Relaxed structures from a DFT study of Mg on Si's site next to Si on N's site in Si3N4 (P63/m)

They can include metastable forms, forms that only their symmetry keeps from distorting, and reference structures, such as a clean host or a free molecule. Many lattices were held, and may come from another functional. Learned potentials proposed many of the starting structures, and made any amorphous part.

A supercell with the defect (1 Mg, 47 N and 36 Si atoms, charge +1), relaxed in r2SCAN:
84
Lattice="3.8027 -6.5865 -5.8122 3.8027 6.5865 -5.8122 7.6055 0 5.8122" pbc="T T T"
N 9.769 -0.133 -9.474
N 6.211 -1.998 -9.449
N 6.592 2.211 -9.43
Si 5.396 -1.53 -7.99
Si 9.941 -1.121 -8.04
N 5.251 0.201 -7.986
Si 7.389 2.725 -7.97
N 9.97 -0.206 -6.568
Si 9.838 1.522 -6.552
Si 7.816 -2.672 -6.536
N 6.227 -1.984 -6.535
Si 5.204 1.146 -6.534
N 6.606 2.195 -6.518
N 5.221 -4.488 -5.085
Si 3.583 -3.878 -5.081
N 8.618 -2.169 -5.088
N 11.392 -2.2 -5.119
Si 5.4 -1.525 -5.081
Si 12.984 -1.523 -5.087
Si 10.02 -1.147 -5.1
N 5.24 0.2 -5.086
N 12.751 0.198 -5.08
N 9.031 1.942 -5.08
Si 7.472 2.636 -5.082
N 4.794 4.416 -5.087
Mg 6.828 5.249 -5.087
Si 4.541 6.276 -5.085
N 3.797 -2.168 -5.049
Si 6.018 -4.98 -3.61
N 7.626 -4.391 -3.634
Si 7.825 -2.667 -3.632
N 6.225 -1.978 -3.62
N 9.997 -0.213 -3.632
Si 5.197 1.15 -3.645
Si 12.812 1.146 -3.629
Si 9.843 1.504 -3.615
N 3.805 2.164 -3.641
N 6.605 2.186 -3.649
N 11.428 2.178 -3.618
Si 3.986 3.865 -3.634
N 10.072 4.595 -3.608
N 7.565 4.429 -2.318
N 5.192 -4.514 -2.157
Si 11.188 -3.901 -2.188
N 8.643 -2.187 -2.187
N 11.403 -2.189 -2.178
Si 5.397 -1.511 -2.173
Si 10.029 -1.152 -2.178
N 5.224 0.21 -2.185
N 8.984 1.988 -2.181
Si 7.394 2.686 -2.19
N 4.797 4.384 -2.192
Si 9.185 5.063 -2.185
Si 2.336 -1.105 -2.129
N 3.769 -2.124 -2.033
Si 8.998 -5.443 -0.716
N 7.624 -4.402 -0.736
N 10.392 -4.402 -0.723
Si 7.863 -2.7 -0.736
N 6.282 -1.977 -0.749
N 9.984 -0.21 -0.721
N 2.161 -0.133 -0.689
Si 5.186 1.144 -0.735
Si 9.808 1.51 -0.725
Si 2.214 1.602 -0.748
N 3.822 2.191 -0.727
N 6.591 2.163 -0.731
N 11.412 2.161 -0.724
Si 11.591 3.862 -0.726
N 10 4.581 -0.735
N 8.635 -2.193 0.733
Si 5.521 -1.607 0.725
Si 10.016 -1.142 0.744
N 5.128 0.12 0.723
N 8.98 1.974 0.721
Si 7.396 2.671 0.72
Si 7.853 -2.709 2.191
N 9.955 -0.202 2.203
Si 5.182 1.138 2.183
Si 9.802 1.524 2.176
N 6.59 2.145 2.165
N 5.211 0.197 3.633
N 8.99 2.042 3.613
N 8.616 -2.205 3.654

A supercell with the defect (1 Mg, 47 N and 36 Si atoms, charge +1), relaxed in HSE06:
84
Lattice="3.8027 -6.5865 -5.8122 3.8027 6.5865 -5.8122 7.6055 0 5.8122" pbc="T T T"
N 9.76 -0.132 -9.474
N 6.214 -1.994 -9.45
N 6.592 2.209 -9.429
Si 5.396 -1.531 -7.99
Si 9.94 -1.119 -8.041
N 5.249 0.201 -7.984
Si 7.388 2.727 -7.969
N 9.972 -0.205 -6.569
Si 9.839 1.523 -6.552
Si 7.817 -2.675 -6.535
N 6.227 -1.986 -6.536
Si 5.204 1.145 -6.532
N 6.606 2.198 -6.516
N 5.218 -4.49 -5.085
Si 3.581 -3.88 -5.081
N 8.62 -2.17 -5.087
N 11.395 -2.199 -5.121
Si 5.399 -1.528 -5.082
Si 12.987 -1.522 -5.088
Si 10.023 -1.147 -5.101
N 5.241 0.199 -5.085
N 12.753 0.199 -5.08
N 9.033 1.943 -5.079
Si 7.475 2.635 -5.083
N 4.792 4.419 -5.086
Mg 6.828 5.254 -5.087
Si 4.54 6.277 -5.085
N 3.796 -2.169 -5.048
N 6.605 2.19 -3.652
Si 6.015 -4.979 -3.61
N 7.625 -4.393 -3.634
Si 7.826 -2.669 -3.632
N 6.224 -1.982 -3.621
N 9.998 -0.213 -3.633
Si 5.198 1.149 -3.644
Si 12.812 1.144 -3.627
Si 9.845 1.506 -3.614
N 3.806 2.163 -3.64
N 11.429 2.177 -3.617
Si 3.988 3.865 -3.633
N 10.071 4.591 -3.61
N 7.565 4.431 -2.323
N 5.19 -4.514 -2.155
Si 11.187 -3.9 -2.19
N 8.643 -2.186 -2.186
N 11.403 -2.188 -2.179
Si 5.397 -1.514 -2.174
Si 10.03 -1.151 -2.178
N 5.227 0.209 -2.184
N 8.984 1.99 -2.18
Si 7.393 2.689 -2.192
N 4.797 4.384 -2.19
Si 9.185 5.062 -2.187
Si 2.336 -1.104 -2.128
N 3.768 -2.123 -2.029
Si 8.998 -5.444 -0.717
N 7.626 -4.403 -0.737
N 10.392 -4.403 -0.725
Si 7.864 -2.701 -0.735
N 6.28 -1.983 -0.749
N 9.985 -0.209 -0.721
N 2.152 -0.132 -0.689
Si 5.187 1.142 -0.734
Si 9.809 1.512 -0.724
Si 2.212 1.603 -0.747
N 3.822 2.188 -0.726
N 6.59 2.165 -0.733
N 11.413 2.162 -0.722
Si 11.593 3.862 -0.726
N 10.003 4.584 -0.738
N 8.635 -2.192 0.734
Si 5.52 -1.613 0.724
Si 10.017 -1.142 0.744
N 5.129 0.116 0.723
N 8.98 1.974 0.722
Si 7.395 2.673 0.719
Si 7.854 -2.71 2.192
N 9.957 -0.201 2.203
Si 5.182 1.136 2.182
Si 9.803 1.525 2.177
N 6.588 2.148 2.163
N 5.212 0.196 3.632
N 8.989 2.043 3.613
N 8.617 -2.206 3.654

A supercell with the defect (1 Mg, 47 N and 36 Si atoms, charge +1), relaxed in PBEsol:
84
Lattice="3.8027 -6.5865 -5.8122 3.8027 6.5865 -5.8122 7.6055 0 5.8122" pbc="T T T"
N 6.231 -2.003 -9.45
N 9.748 -0.12 -9.473
N 6.58 2.207 -9.429
Si 5.406 -1.548 -7.99
Si 9.946 -1.106 -8.041
N 5.253 0.186 -7.984
Si 7.37 2.734 -7.968
N 9.968 -0.191 -6.567
Si 9.828 1.54 -6.551
Si 7.835 -2.683 -6.535
N 6.238 -2.003 -6.535
Si 5.202 1.134 -6.531
N 6.593 2.202 -6.513
N 5.209 -4.479 -5.085
Si 3.565 -3.878 -5.082
N 8.637 -2.173 -5.087
N 11.397 -2.2 -5.123
Si 5.408 -1.544 -5.082
Si 12.997 -1.537 -5.087
Si 10.032 -1.134 -5.101
N 5.244 0.183 -5.086
N 12.743 0.184 -5.08
N 9.022 1.971 -5.079
Si 7.458 2.676 -5.08
N 4.824 4.422 -5.086
Mg 6.836 5.295 -5.089
Si 4.512 6.297 -5.082
N 3.796 -2.169 -5.045
N 6.594 2.192 -3.651
Si 6.007 -4.965 -3.608
N 7.626 -4.399 -3.637
Si 7.842 -2.676 -3.633
N 6.234 -1.997 -3.62
N 9.996 -0.198 -3.633
Si 5.197 1.138 -3.646
Si 12.804 1.131 -3.627
Si 9.835 1.523 -3.615
N 3.811 2.161 -3.642
N 11.429 2.175 -3.618
Si 4.014 3.862 -3.637
N 10.079 4.577 -3.607
N 7.564 4.432 -2.324
N 5.182 -4.493 -2.156
Si 11.172 -3.901 -2.193
N 8.658 -2.188 -2.187
N 11.404 -2.189 -2.182
Si 5.403 -1.53 -2.173
Si 10.038 -1.139 -2.179
N 5.228 0.194 -2.188
N 8.976 2.005 -2.179
Si 7.376 2.69 -2.188
N 4.817 4.377 -2.188
Si 9.193 5.044 -2.184
Si 2.34 -1.088 -2.126
N 3.767 -2.117 -2.017
Si 2.205 1.618 -0.75
Si 8.988 -5.458 -0.719
N 7.624 -4.405 -0.738
N 10.381 -4.41 -0.726
Si 7.879 -2.704 -0.735
N 6.289 -1.995 -0.749
N 9.988 -0.196 -0.721
N 2.137 -0.118 -0.688
Si 5.179 1.121 -0.731
Si 9.807 1.527 -0.726
N 3.824 2.182 -0.725
N 6.579 2.153 -0.728
N 11.418 2.16 -0.723
Si 11.618 3.86 -0.723
N 10.019 4.574 -0.734
N 8.65 -2.192 0.732
Si 5.505 -1.656 0.725
Si 10.025 -1.129 0.744
N 5.101 0.084 0.721
N 8.976 1.989 0.72
Si 7.383 2.673 0.719
Si 7.87 -2.714 2.19
N 9.958 -0.188 2.203
Si 5.172 1.115 2.177
Si 9.802 1.541 2.175
N 6.578 2.133 2.161
N 5.206 0.18 3.632
N 8.985 2.062 3.608
N 8.633 -2.208 3.652

A supercell with the defect (1 Mg, 47 N and 36 Si atoms, charge +1), relaxed in RPBE:
84
Lattice="3.8027 -6.5865 -5.8122 3.8027 6.5865 -5.8122 7.6055 0 5.8122" pbc="T T T"
N 6.23 -2.002 -9.451
N 9.748 -0.121 -9.471
N 6.583 2.208 -9.428
Si 5.406 -1.545 -7.99
Si 9.943 -1.107 -8.041
N 5.262 0.189 -7.984
Si 7.373 2.735 -7.967
N 9.961 -0.192 -6.566
Si 9.827 1.538 -6.551
Si 7.831 -2.682 -6.535
N 6.238 -1.998 -6.535
Si 5.208 1.137 -6.531
N 6.598 2.204 -6.512
N 5.212 -4.476 -5.085
Si 3.568 -3.877 -5.081
N 8.631 -2.171 -5.087
N 11.395 -2.201 -5.124
Si 5.408 -1.54 -5.081
Si 12.996 -1.535 -5.087
Si 10.027 -1.136 -5.101
N 5.252 0.187 -5.086
N 12.744 0.186 -5.08
N 9.022 1.968 -5.079
Si 7.463 2.682 -5.08
N 4.828 4.416 -5.087
Mg 6.838 5.29 -5.089
Si 4.509 6.295 -5.083
N 3.796 -2.166 -5.044
N 6.599 2.194 -3.652
Si 6.008 -4.968 -3.608
N 7.627 -4.4 -3.636
Si 7.838 -2.675 -3.632
N 6.234 -1.992 -3.62
N 9.99 -0.2 -3.633
Si 5.202 1.141 -3.647
Si 12.807 1.133 -3.626
Si 9.834 1.52 -3.615
N 3.812 2.16 -3.642
N 11.429 2.174 -3.617
Si 4.011 3.862 -3.637
N 10.078 4.581 -3.608
N 7.563 4.433 -2.328
N 5.182 -4.495 -2.156
Si 11.174 -3.902 -2.194
N 8.653 -2.186 -2.187
N 11.403 -2.188 -2.183
Si 5.404 -1.526 -2.173
Si 10.033 -1.14 -2.179
N 5.235 0.198 -2.189
N 8.975 2 -2.179
Si 7.379 2.689 -2.188
N 4.813 4.378 -2.188
Si 9.192 5.047 -2.185
Si 2.336 -1.089 -2.126
N 3.766 -2.114 -2.013
Si 2.205 1.616 -0.75
Si 8.99 -5.456 -0.719
N 7.624 -4.405 -0.738
N 10.384 -4.411 -0.726
Si 7.876 -2.703 -0.735
N 6.289 -1.989 -0.749
N 9.982 -0.199 -0.722
N 2.136 -0.119 -0.69
Si 5.18 1.12 -0.731
Si 9.807 1.524 -0.726
N 6.582 2.149 -0.728
N 3.824 2.181 -0.725
N 11.418 2.158 -0.724
Si 11.615 3.86 -0.723
N 10.016 4.574 -0.734
N 8.646 -2.19 0.732
Si 5.501 -1.66 0.725
Si 10.021 -1.13 0.744
N 5.097 0.081 0.721
N 8.976 1.984 0.72
Si 7.385 2.67 0.719
Si 7.866 -2.713 2.19
N 9.952 -0.19 2.203
Si 5.173 1.113 2.177
Si 9.802 1.538 2.175
N 6.582 2.126 2.16
N 5.211 0.181 3.633
N 8.985 2.06 3.608
N 8.628 -2.206 3.651
